Relaxed surfaces of Zr6C3O2 (C2/m)

Miller indices refer to the conventional cell with roughly a = 5.8 Å, b = 9.9 Å, c = 5.7 Å, beta = 109.5°. A slab's termination, or an adsorbate's site, needn't be the most stable one. Unless it was free, the lattice is the bulk crystal's, which may come from another functional.

A (10-1) slab (12 C, 8 O and 24 Zr atoms), relaxed in r2SCAN:
44
Lattice="6.5816 0 0 0 9.8837 0 0 0 22.169" pbc="T T F"
C 1.666 1.644 7.546
O 4.948 1.662 7.533
C 1.666 8.24 7.546
O 4.948 8.222 7.533
C 1.695 4.942 7.564
Zr 0.076 0 7.723
Zr 3.255 0 7.732
Zr 0.096 3.242 7.668
Zr 3.216 3.212 7.716
Zr 0.096 6.641 7.668
Zr 3.216 6.672 7.716
C 0.009 0 9.921
Zr 1.603 1.685 9.942
Zr 4.987 1.673 9.941
O 3.296 3.343 9.893
C 6.577 3.29 9.901
Zr 1.6 4.942 9.869
O 3.296 6.541 9.893
C 6.577 6.593 9.901
Zr 1.603 8.199 9.942
Zr 4.987 8.211 9.941
Zr 5.009 4.942 10.018
Zr 6.499 0 12.151
Zr 3.323 3.257 12.227
Zr 6.521 3.269 12.228
C 4.917 4.942 12.248
Zr 3.323 6.627 12.227
Zr 6.521 6.615 12.228
Zr 3.327 0 12.3
O 1.631 1.599 12.276
C 4.931 1.651 12.268
C 4.931 8.232 12.268
O 1.631 8.284 12.276
Zr 1.671 4.942 14.437
Zr 4.85 4.942 14.446
Zr 1.71 1.73 14.453
Zr 4.831 1.7 14.501
Zr 1.71 8.154 14.453
Zr 4.831 8.184 14.501
C 3.231 0 14.605
C 3.261 3.298 14.623
O 6.56 3.28 14.636
C 3.261 6.586 14.623
O 6.56 6.603 14.636

A (10-1) slab with H added as an adsorbate (12 C, 1 H, 8 O and 24 Zr atoms), relaxed in r2SCAN with the first 22 atoms held:
45
Lattice="6.5816 0 0 0 9.8837 0 0 0 22.169" pbc="T T F"
C 1.666 1.644 6.296
O 4.948 1.662 6.283
C 1.695 4.942 6.314
C 1.666 8.24 6.296
O 4.948 8.222 6.283
Zr 0.096 3.242 6.418
Zr 0.096 6.641 6.418
Zr 0.076 0 6.473
Zr 3.255 0 6.482
Zr 3.216 3.212 6.466
Zr 3.216 6.672 6.466
O 3.296 3.343 8.643
Zr 1.6 4.942 8.619
O 3.296 6.541 8.643
C 0.009 0 8.671
Zr 1.603 1.685 8.692
Zr 4.987 1.673 8.691
C 6.577 3.29 8.651
C 6.577 6.593 8.651
Zr 1.603 8.199 8.692
Zr 4.987 8.211 8.691
Zr 5.009 4.942 8.768
Zr 6.5 0 10.892
Zr 3.329 0 11.049
O 1.627 1.594 11.028
C 4.932 1.651 11.018
Zr 3.322 3.254 10.981
Zr 6.522 3.271 10.977
C 4.918 4.942 11.004
Zr 3.322 6.63 10.981
Zr 6.522 6.612 10.977
C 4.932 8.233 11.018
O 1.627 8.289 11.028
H 6.578 0.004 13.226
Zr 1.716 1.733 13.203
Zr 4.825 1.701 13.248
Zr 1.672 4.942 13.205
Zr 4.841 4.942 13.201
Zr 1.716 8.151 13.203
Zr 4.825 8.182 13.248
C 3.226 0 13.359
C 3.259 3.306 13.382
O 6.561 3.275 13.388
C 3.259 6.578 13.382
O 6.561 6.609 13.389
